Relaxed structures from a DFT study of the gas-phase insertion InF3 + SiCl2 → In(SiCl2F)F2

They can include metastable forms and fragments. Learned potentials proposed many of the starting structures.

A free molecule (2 Cl, 3 F, 1 In and 1 Si atoms, singlet), relaxed in ωB97X-D3(BJ):
7
pbc="F F F"
In -1.128 -0.663 0.443
F -2.619 -0.031 1.507
F -1.42 -2.549 0.1
F 0.564 2.197 -0.275
Si 0.862 0.64 -0.351
Cl 2.446 0.237 0.844
Cl 1.296 0.168 -2.268

The reactants' complex (2 Cl, 3 F, 1 In and 1 Si atoms, singlet), relaxed in ωB97X-D3(BJ):
7
pbc="F F F"
In -0.012 0.246 -1.126
F 1.844 0.694 -1.333
F -1.042 -0.424 -2.608
F -0.227 -1.35 0.382
Cl 1.323 0.128 2.215
Si -0.585 -0.651 1.937
Cl -1.302 1.356 0.532
